Relaxed structures from a DFT study of these cases:
- Br in place of one Al atom in the top plane of the Al-terminated RuAl(100) surface
- Br in place of one Al atom 2.8 Å below the Al-terminated RuAl(100) surface
- Br in place of one Al atom 5.8 Å below the Al-terminated RuAl(100) surface

They can include metastable forms, forms that only their symmetry keeps from distorting, and reference structures, such as a clean host or a free molecule. Many lattices were held, and may come from another functional. Learned potentials proposed many of the starting structures, and made any amorphous part.

A slab (39 Al, 1 Br and 32 Ru atoms), relaxed in rev-vdW-DF2 with the first 24 atoms held:
72
Lattice="8.4615 0 0 0 8.4615 0 0 0 25.5" pbc="T T F"
Al 0 0 5.5
Al 4.231 0 5.5
Al 2.115 2.115 5.5
Al 6.346 2.115 5.5
Al 0 4.231 5.5
Al 4.231 4.231 5.5
Al 2.115 6.346 5.5
Al 6.346 6.346 5.5
Ru 2.115 0 6.996
Ru 6.346 0 6.996
Ru 0 2.115 6.996
Ru 4.231 2.115 6.996
Ru 2.115 4.231 6.996
Ru 6.346 4.231 6.996
Ru 0 6.346 6.996
Ru 4.231 6.346 6.996
Al 0 0 8.492
Al 4.231 0 8.492
Al 2.115 2.115 8.492
Al 6.346 2.115 8.492
Al 0 4.231 8.492
Al 4.231 4.231 8.492
Al 2.115 6.346 8.492
Al 6.346 6.346 8.492
Ru 2.116 0 9.989
Ru 6.345 0 9.989
Ru 0 2.115 9.984
Ru 4.23 2.115 9.989
Ru 2.116 4.231 9.984
Ru 6.345 4.231 9.984
Ru 0 6.347 9.984
Ru 4.23 6.347 9.989
Al -0.001 0.001 11.472
Al 4.23 0.001 11.481
Al 2.116 2.115 11.473
Al 6.344 2.115 11.473
Al -0.001 4.232 11.465
Al 4.23 4.232 11.472
Al 2.116 6.348 11.473
Al 6.345 6.348 11.472
Ru 2.108 0.001 12.983
Ru 6.351 0.002 12.983
Ru 4.23 2.123 12.983
Ru 8.46 2.114 12.958
Ru 2.118 4.232 12.958
Ru 6.342 4.233 12.958
Ru 4.23 6.342 12.983
Ru 8.46 6.351 12.958
Al 4.23 0.002 14.405
Al 2.131 2.101 14.441
Al 6.328 2.101 14.44
Al 8.46 4.233 14.403
Al 2.131 6.365 14.441
Al 6.328 6.365 14.44
Al 8.46 0.003 14.452
Al 4.229 4.233 14.452
Ru 8.46 2.109 15.945
Ru 2.122 4.233 15.945
Ru 6.335 4.234 15.944
Ru 8.459 6.359 15.944
Ru 2.178 0.003 16.136
Ru 6.278 0.003 16.135
Ru 4.229 2.053 16.135
Ru 4.228 6.415 16.135
Al 8.458 4.235 17.226
Al 8.458 0.004 17.257
Al 2.018 2.214 17.279
Al 6.439 2.214 17.279
Al 4.228 4.234 17.256
Al 2.017 6.254 17.279
Al 6.439 6.254 17.278
Br 4.229 0.003 17.636

A slab (39 Al, 1 Br and 32 Ru atoms), relaxed in rev-vdW-DF2 with the first 24 atoms held:
72
Lattice="8.4615 0 0 0 8.4615 0 0 0 25.5" pbc="T T F"
Al 0 0 5.5
Al 4.231 0 5.5
Al 2.115 2.115 5.5
Al 6.346 2.115 5.5
Al 0 4.231 5.5
Al 4.231 4.231 5.5
Al 2.115 6.346 5.5
Al 6.346 6.346 5.5
Ru 2.115 0 6.996
Ru 6.346 0 6.996
Ru 0 2.115 6.996
Ru 4.231 2.115 6.996
Ru 2.115 4.231 6.996
Ru 6.346 4.231 6.996
Ru 0 6.346 6.996
Ru 4.231 6.346 6.996
Al 0 0 8.492
Al 4.231 0 8.492
Al 2.115 2.115 8.492
Al 6.346 2.115 8.492
Al 0 4.231 8.492
Al 4.231 4.231 8.492
Al 2.115 6.346 8.492
Al 6.346 6.346 8.492
Ru 2.118 0 9.988
Ru 6.344 0 9.989
Ru 0 2.116 9.984
Ru 4.23 2.114 9.989
Ru 2.114 4.23 9.984
Ru 6.346 4.231 9.984
Ru 0.001 6.345 9.985
Ru 4.231 6.349 9.99
Al 4.232 0.001 11.483
Al 8.46 0.002 11.471
Al 2.113 2.113 11.472
Al 6.348 2.113 11.473
Al 4.229 4.235 11.469
Al 8.458 4.227 11.473
Al 2.12 6.347 11.471
Al 6.345 6.348 11.472
Ru 4.23 2.13 12.961
Ru 8.46 2.109 12.966
Ru 2.116 4.231 12.955
Ru 6.338 4.231 12.96
Ru 0.004 6.349 12.956
Ru 4.234 6.34 12.971
Ru 2.106 8.459 12.965
Ru 6.355 8.461 12.971
Al 4.228 0.039 14.443
Al 2.109 2.105 14.436
Al 6.344 2.127 14.446
Al 8.439 4.234 14.435
Al 2.097 6.343 14.436
Al 6.385 6.329 14.438
Al 4.236 4.225 14.474
Al 0.005 8.453 14.475
Ru 2.105 4.227 15.946
Ru 4.236 6.413 15.912
Ru 4.218 2.099 15.991
Ru 8.457 2.118 15.986
Ru 6.328 4.235 16.037
Ru 0.029 6.334 16.016
Ru 2.19 8.436 16.008
Ru 6.284 8.451 15.979
Al 0.005 8.458 17.222
Al 2.132 2.097 17.262
Al 6.311 2.087 17.269
Al 0.008 4.223 17.255
Al 4.185 4.273 17.315
Al 2.184 6.324 17.347
Al 6.335 6.373 17.257
Br 3.266 5.397 19.535

A slab (39 Al, 1 Br and 32 Ru atoms), relaxed in rev-vdW-DF2 with the first 24 atoms held:
72
Lattice="8.4615 0 0 0 8.4615 0 0 0 25.5" pbc="T T F"
Al 0 0 5.5
Al 4.231 0 5.5
Al 2.115 2.115 5.5
Al 6.346 2.115 5.5
Al 0 4.231 5.5
Al 4.231 4.231 5.5
Al 2.115 6.346 5.5
Al 6.346 6.346 5.5
Ru 2.115 0 6.996
Ru 6.346 0 6.996
Ru 0 2.115 6.996
Ru 4.231 2.115 6.996
Ru 2.115 4.231 6.996
Ru 6.346 4.231 6.996
Ru 0 6.346 6.996
Ru 4.231 6.346 6.996
Al 0 0 8.492
Al 4.231 0 8.492
Al 2.115 2.115 8.492
Al 6.346 2.115 8.492
Al 0 4.231 8.492
Al 4.231 4.231 8.492
Al 2.115 6.346 8.492
Al 6.346 6.346 8.492
Ru 2.106 0 9.986
Ru 6.355 0 9.986
Ru 0 2.12 9.99
Ru 4.23 2.125 9.986
Ru 2.111 4.231 9.99
Ru 6.35 4.231 9.99
Ru 0 6.342 9.99
Ru 4.23 6.337 9.986
Al 4.23 0.001 11.394
Al -0.001 0.001 11.473
Al 2.114 2.117 11.484
Al 6.346 2.117 11.484
Al 0 4.232 11.496
Al 4.23 4.232 11.473
Al 2.114 6.346 11.484
Al 6.346 6.346 11.484
Ru 2.12 0.001 13.004
Ru 6.34 0.001 13.003
Ru 4.229 2.111 13.003
Ru 8.461 2.101 12.976
Ru 2.129 4.232 12.976
Ru 6.33 4.232 12.976
Ru 4.229 6.353 13.003
Ru 8.46 6.362 12.976
Br 4.23 0.001 14.321
Al 8.46 0.002 14.489
Al 2.068 2.162 14.493
Al 6.389 2.162 14.493
Al 4.228 4.232 14.489
Al 8.459 4.233 14.467
Al 2.068 6.303 14.493
Al 6.389 6.302 14.493
Ru 2.092 0.001 16.089
Ru 6.364 0.001 16.088
Ru 4.228 2.137 16.088
Ru 8.459 2.123 16.05
Ru 2.107 4.232 16.051
Ru 6.349 4.232 16.051
Ru 4.228 6.327 16.089
Ru 8.459 6.343 16.051
Al 8.459 0.002 17.32
Al 2.102 2.127 17.334
Al 6.354 2.127 17.333
Al 4.228 4.232 17.32
Al 8.458 4.233 17.313
Al 2.102 6.336 17.334
Al 6.354 6.337 17.334
Al 4.228 0.002 17.357

A slab (39 Al, 1 Br and 32 Ru atoms), relaxed in rev-vdW-DF2 with the first 24 atoms held:
72
Lattice="8.4615 0 0 0 8.4615 0 0 0 25.5" pbc="T T F"
Al 0 0 5.5
Al 4.231 0 5.5
Al 2.115 2.115 5.5
Al 6.346 2.115 5.5
Al 0 4.231 5.5
Al 4.231 4.231 5.5
Al 2.115 6.346 5.5
Al 6.346 6.346 5.5
Ru 2.115 0 6.996
Ru 6.346 0 6.996
Ru 0 2.115 6.996
Ru 4.231 2.115 6.996
Ru 2.115 4.231 6.996
Ru 6.346 4.231 6.996
Ru 0 6.346 6.996
Ru 4.231 6.346 6.996
Al 0 0 8.492
Al 4.231 0 8.492
Al 2.115 2.115 8.492
Al 6.346 2.115 8.492
Al 0 4.231 8.492
Al 4.231 4.231 8.492
Al 2.115 6.346 8.492
Al 6.346 6.346 8.492
Ru 2.105 -0.001 10.022
Ru 6.358 -0.001 10.022
Ru 0.001 2.104 10.022
Ru 4.231 2.105 9.978
Ru 2.106 4.23 9.978
Ru 6.356 4.23 9.978
Ru 0.001 6.357 10.022
Ru 4.231 6.355 9.978
Al 2.192 2.189 11.497
Al 6.273 2.189 11.497
Al 0.001 4.23 11.503
Al 4.232 4.23 11.496
Al 2.192 6.27 11.498
Al 6.272 6.27 11.497
Br 0.002 8.46 11.511
Al 4.232 8.46 11.503
Ru 0.002 2.092 12.986
Ru 4.233 2.105 13.02
Ru 2.109 4.228 13.02
Ru 6.357 4.228 13.02
Ru 0.002 6.364 12.986
Ru 4.233 6.352 13.02
Ru 2.097 8.459 12.986
Ru 6.369 8.459 12.986
Al 2.117 2.109 14.49
Al 6.352 2.109 14.49
Al 0.004 4.227 14.487
Al 4.234 4.227 14.488
Al 2.117 6.344 14.49
Al 6.352 6.344 14.49
Al 4.234 8.457 14.487
Al 0.004 8.457 14.575
Ru 0.005 2.113 16.058
Ru 4.236 2.108 16.053
Ru 2.118 4.226 16.053
Ru 6.353 4.226 16.053
Ru 0.005 6.338 16.058
Ru 4.235 6.343 16.053
Ru 2.123 8.457 16.058
Ru 6.348 8.456 16.058
Al 2.123 2.113 17.311
Al 6.348 2.113 17.311
Al 0.005 4.226 17.314
Al 4.235 4.225 17.305
Al 2.122 6.339 17.311
Al 6.348 6.339 17.311
Al 0.004 8.457 17.323
Al 4.235 8.456 17.315
